Relaxed structures from a DFT study of the aqueous cleavage of the Si-O bond of Si(OH)F2-OSiH3 (a cluster model of SiO2) by acetic acid; 3 further explicit waters

They can include metastable forms and fragments. Learned potentials proposed many of the starting structures.

The reactants' complex (2 C, 2 F, 14 H, 7 O and 2 Si atoms, singlet), relaxed in B3LYP-D4 in a continuum of water:
27
pbc="F F F"
O 0.119 -1.385 -1.753
Si 1.293 -0.296 -1.809
F 2.165 -0.506 -3.137
F 2.335 -0.611 -0.638
O 0.838 1.228 -1.773
Si 0.018 2.57 -1.258
O -0.082 0.509 1.134
C 0.778 0.139 1.933
C 1.714 1.083 2.626
O 0.974 -1.132 2.228
O -2.645 -0.307 0.591
O -0.335 -2.755 0.644
O -2.344 -0.756 -2.05
H -0.164 -2.378 -0.247
H 0.02 3.519 -2.396
H 0.725 3.172 -0.109
H -1.373 2.216 -0.91
H 0.415 -1.745 1.643
H 1.868 0.78 3.671
H 2.691 1.03 2.116
H 1.336 2.11 2.569
H -1.707 -0.111 0.82
H -2.478 0.077 -2.528
H -2.839 -1.15 1.027
H 0.085 -3.629 0.638
H -0.853 -1.117 -1.935
H -2.553 -0.554 -1.098

The products' complex (2 C, 2 F, 14 H, 7 O and 2 Si atoms, singlet), relaxed in B3LYP-D4 in a continuum of water:
27
pbc="F F F"
O 1.181 0.538 -1.577
Si 0.977 1.737 -0.435
F 0.565 2.846 -1.639
F 2.278 2.633 -0.02
O -1.992 -0.201 0.659
Si -1.633 -1.35 1.802
O 1.401 0.62 0.953
C 2.017 -0.527 1.004
C 2.419 -0.968 2.382
O 2.267 -1.208 -0.005
O -0.473 1.977 0.363
O -2.573 -0.714 -1.923
O -0.604 -0.034 -3.276
H 0.148 0.229 -2.61
H -1.399 -0.714 3.121
H -0.43 -2.129 1.419
H -2.804 -2.253 1.864
H -0.816 0.75 -3.812
H 2.726 -2.021 2.383
H 3.265 -0.342 2.71
H 1.596 -0.805 3.092
H -1.428 0.618 0.609
H -1.04 2.646 -0.052
H -2.395 -0.529 -0.961
H 1.588 -0.291 -1.197
H -1.471 -0.3 -2.705
H -3.37 -0.209 -2.148

An intermediate (2 C, 2 F, 14 H, 7 O and 2 Si atoms, singlet), relaxed in B3LYP-D4 in a continuum of water:
27
pbc="F F F"
O 2.291 0.192 -0.089
Si 1.126 0.223 1.1
F 1.952 1.441 1.958
F 1.268 -0.767 2.391
O -0.241 1.166 0.966
Si -0.745 2.518 1.792
O 0.314 -1.082 0.165
C -0.764 -1.787 0.317
C -1.405 -1.902 1.67
O -1.247 -2.375 -0.671
O -1.321 1.144 -1.664
O 2.038 -0.924 -2.553
O -0.503 -1.047 -2.745
H 3.01 0.829 0.036
H 0.06 3.704 1.419
H -2.155 2.737 1.396
H -0.665 2.288 3.253
H -0.959 1.121 -0.75
H -2.354 -2.446 1.597
H -1.577 -0.9 2.091
H -0.722 -2.431 2.35
H -0.825 -0.138 -2.399
H -0.972 1.96 -2.056
H 2.178 -0.504 -1.665
H 2.455 -0.329 -3.195
H 0.53 -1 -2.726
H -0.767 -1.69 -1.989

An intermediate (2 C, 2 F, 14 H, 7 O and 2 Si atoms, singlet), relaxed in B3LYP-D4 in a continuum of water:
27
pbc="F F F"
O -1.711 1.771 2.103
Si -0.312 2.1 1.297
F -0.17 3.385 0.313
F 0.374 2.929 2.578
O -1.068 1.175 -0.108
Si -2.582 0.418 -0.178
O 0.279 -0.927 1.558
C 1.184 -0.202 1.163
C 2.503 -0.692 0.652
O 1.071 1.12 1.161
O 0.392 0.927 -2.058
O 0.801 -1.659 -2.387
O -0.453 -2.878 -0.294
H -1.774 2.1 3.012
H -2.6 -0.194 -1.525
H -2.705 -0.623 0.857
H -3.652 1.429 -0.064
H 0.558 -0.054 -2.21
H 2.627 -0.359 -0.389
H 2.559 -1.785 0.708
H 3.314 -0.237 1.241
H -0.434 1.075 -0.996
H -0.025 1.263 -2.867
H 1.746 -1.86 -2.309
H 0.372 -2.141 -1.634
H -0.113 -3.762 -0.09
H -0.181 -2.317 0.465

A reactant or product on its own (2 C, 2 F, 4 H, 3 O and 1 Si atoms, singlet), relaxed in B3LYP-D4 in a continuum of water:
12
pbc="F F F"
C 1.07 1.005 -1.627
C 0.095 0.209 -0.83
O -0.764 -0.534 -1.259
O 0.24 0.375 0.514
Si -0.706 -0.398 1.621
O -0.643 -1.996 1.615
F -0.147 0.078 3.026
F -2.188 0.164 1.506
H 0.89 0.869 -2.698
H 2.091 0.682 -1.365
H 0.982 2.067 -1.35
H -0.92 -2.521 0.847
